Relaxed point defects in InAlCu2O4 (C2/c)

Each is one defect in a periodic cell, named by the atoms that it adds and removes. Nearby atoms may have rearranged, and its site needn't be the most stable one. Unless it was free, the lattice is the bulk crystal's, which may come from another functional.

Al in place of one Cu atom (Al11Cu19In10O40, charge +2), loosely relaxed in r2SCAN:
80
Lattice="-7.4991 -3.1065 4.9934 2.8529 -3.1065 10.1236 -5.9504 9.3196 -0.0456" pbc="T T T"
O -5.102 6.849 0.585
In -6.322 8.513 1.212
Cu -3.362 3.893 1.341
O -1.602 0.931 1.673
O -7.562 6.85 1.858
O -5.869 5.588 3.12
O -5.908 2.151 3.323
O 0.064 -0.955 3.396
Cu -4.158 -0.852 3.664
Al -7.126 0.716 3.738
In -7.14 3.909 3.736
Cu -4.125 5.399 3.664
Al -7.153 6.942 3.701
In -1.198 0.82 3.776
Cu -4.157 2.308 3.864
Cu -10.086 5.482 3.869
O -2.377 -0.966 4.213
O -8.339 2.16 4.155
O -2.408 2.489 4.425
O -8.303 5.617 4.417
O -6.658 0.626 5.61
O -6.491 6.869 5.643
Al -4.745 6.783 5.657
O -6.658 -2.165 5.843
O -6.643 4.076 5.848
O -0.721 0.943 5.877
Cu -10.839 3.898 6.106
Cu -4.906 0.78 6.164
Cu -4.886 -2.305 6.344
In -1.933 -0.79 6.308
Al -7.879 -0.729 6.26
In -7.876 2.281 6.259
Al -1.94 2.385 6.296
Cu -4.881 3.976 6.347
Al -7.887 5.474 6.277
O -3.158 0.963 6.711
O -9.09 4.044 6.67
O -3.125 -2.472 6.924
O -9.118 0.631 6.909
O -3.152 3.781 6.932
O -7.435 -0.648 8.131
O -7.432 5.583 8.139
O -1.492 2.495 8.169
O -1.494 -0.933 8.407
O -7.453 2.157 8.375
Cu -5.684 -0.801 8.692
Al -2.697 -2.368 8.819
Al -8.653 0.705 8.772
In -2.719 0.827 8.823
Al -2.711 3.833 8.827
In -8.639 3.915 8.782
Cu -5.706 5.374 8.754
Cu -5.689 -3.89 8.89
Cu -5.699 2.314 8.927
Cu 0.237 -0.75 8.996
O -3.927 -0.951 9.225
O -9.886 2.176 9.216
O -3.936 5.259 9.23
O -3.955 -3.749 9.458
O -3.941 2.484 9.461
O -8.187 0.609 10.638
O -2.262 -2.474 10.688
O -2.262 0.956 10.938
O -8.26 4.067 10.907
Cu -0.502 -2.333 11.245
Cu -6.437 0.784 11.203
Al -3.481 -3.798 11.333
In -3.484 -0.803 11.336
In -9.317 2.269 11.328
Al -3.484 2.39 11.325
Cu -6.465 -2.265 11.411
Cu -6.477 3.929 11.431
O -10.823 4.001 11.618
O -4.691 0.963 11.762
O -4.721 -2.485 11.972
O -3.072 -3.786 13.197
O -8.992 2.193 13.427
Cu -7.241 -0.782 13.735
In -4.314 -5.407 13.858
O -5.499 -3.74 14.507

In in place of one Cu atom (Al10Cu19In11O40, charge +2), loosely relaxed in r2SCAN:
80
Lattice="-7.4991 -3.1065 4.9934 2.8529 -3.1065 10.1236 -5.9504 9.3196 -0.0456" pbc="T T T"
O -5.112 6.856 0.556
In -6.36 8.499 1.201
Cu -3.362 3.875 1.332
O -1.601 0.94 1.667
O -7.559 6.835 1.84
O -5.869 5.581 3.084
O -5.896 2.144 3.3
O 0.074 -0.959 3.376
Cu -4.111 -0.742 3.569
Cu -4.111 5.391 3.605
Al -7.118 0.726 3.72
In -7.083 3.91 3.727
Al -7.105 6.928 3.7
In -1.128 0.809 3.776
Cu -4.132 2.275 3.837
Cu -10.051 5.388 3.798
O -2.377 -0.95 4.132
O -8.331 2.153 4.125
O -2.383 2.45 4.415
O -8.31 5.582 4.378
O -6.682 0.614 5.584
O -6.716 6.88 5.623
O -6.664 4.051 5.842
O -6.667 -2.171 5.882
O -0.757 0.881 5.903
Cu -10.863 3.908 6.12
In -2.19 -0.794 6.234
Cu -4.952 0.835 6.17
In -7.897 2.283 6.24
Al -7.906 5.456 6.249
Al -7.885 -0.731 6.257
Al -1.943 2.382 6.288
Cu -4.918 3.852 6.387
Cu -4.94 -2.373 6.454
In 0.854 -1.842 6.742
O -3.204 0.991 6.719
O -9.107 4.038 6.665
O -9.113 0.612 6.882
O -3.158 3.742 6.932
O -3.18 -2.521 6.962
O -7.418 -0.637 8.126
O -7.401 5.58 8.124
O -1.476 2.464 8.158
O -7.438 2.146 8.348
O -1.475 -0.952 8.353
Cu -5.659 -0.773 8.674
Cu -5.645 5.444 8.659
Al -2.698 -2.395 8.818
Al -8.653 0.704 8.762
In -2.7 0.821 8.815
Al -2.703 3.824 8.805
In -8.649 3.894 8.762
Cu -5.668 -3.887 8.872
Cu -5.681 2.293 8.883
Cu 0.234 -0.783 9.029
O -3.901 -0.95 9.208
O -9.87 2.141 9.178
O -3.896 5.309 9.19
O -3.923 -3.754 9.461
O -3.934 2.482 9.45
O -8.189 0.594 10.638
O -2.241 -2.465 10.683
O -2.255 0.943 10.911
O -8.213 4.041 10.875
Cu -6.441 0.767 11.204
Al -3.436 -3.821 11.32
Cu -0.506 -2.295 11.283
In -3.481 -0.807 11.323
In -9.4 2.256 11.273
Al -3.476 2.384 11.324
Cu -6.499 -2.282 11.423
Cu -6.462 3.877 11.42
O -4.69 0.939 11.742
O -10.591 4.038 11.725
O -4.744 -2.488 11.951
O -3.024 -3.707 13.187
O -8.951 2.13 13.379
Cu -7.225 -0.769 13.713
In -4.085 -5.412 13.917
O -5.481 -3.784 14.472
